Computed properties of W4CuGa (I422)

W4CuGa was built from Ta4CuGa (I422; itself a constructed crystal) by replacing Ta by W.

How was it computed?
We optimised the atoms and lattice with plane-wave r2SCAN in our DFT code, keeping the symmetry. For comparison we relaxed it with the hybrid HSE06 (our DFT code), PBEsol (our DFT code) and the machine-learned potential MACE-MPA-0.

Computing times, on virtual CPUs of a shared AMD EPYC server
Method | k-points | One run
r2SCAN (our DFT code) | 9×9×9 | 74 s on 1 CPU
r2SCAN (GPAW) | 9×9×9 | not given
PBEsol (our DFT code) | 9×9×9 | 40 s on 1 CPU
r2SCAN-L (VASP) | 9×9×9 | not given
MS2 (VASP) | 9×9×9 | not given
HSE06 (our DFT code) | 7×7×7 | 52 s on 4 CPUs
MACE-MPA-0 | n/a | under 1 s on 1 CPU
One run is the wall time to compute the 6-atom cell from scratch, at fixed geometry with those k-points, plus any analysis of its bands, orbitals and charges, which differs between methods.

A machine-learned potential finds that this structure, once disturbed, distorts and gains at least 6 meV per atom. HSE06 tends to make a metal's bands too wide and its moments too large, so a GGA is often nearer to measurement. The density of states is a broadened average over interpolated bands, and can be 20% or more from the value at the Fermi level itself.

Where are the atoms?
{"space_group": "I422 (No. 97)", "abc_angstrom": [6.001, 6.001, 4.936], "angles": [90, 90, 90], "sites": [["Cu", "2a", 0, 0, 0], ["Ga", "2b", 0, 0, 0.5], ["W", "8j", 0.1519, 0.3481, 0.25]]}

What does the calculation predict?
Property | r2SCAN | HSE06 | PBEsol | MACE-MPA-0
Formation energy (eV/atom) | 0.281 | 0.360 | 0.254 | 0.218
Volume per atom (Å³) | 14.81 | 14.79 | 14.64 | 14.83
Bulk modulus (GPa) | n/a | 268 | 268 | 298
Density of states at E_F (states/eV per atom) | 0.50 | 0.33 | 0.59 | n/a
Shear modulus (GPa) | n/a | 84 | 85 | 84
Debye temperature from elasticity (K) | n/a | 310 | 312 | 311
Highest phonon at Γ (cm⁻¹) | 316 | 317 | 320 | 266

It has no band gap in r2SCAN, and the states at the Fermi level are mainly W d. It has none in HSE06 either.

What is known of its stability?
At 0 K, r2SCAN finds no imaginary vibration at the zone centre. In r2SCAN it is unstable against its elements.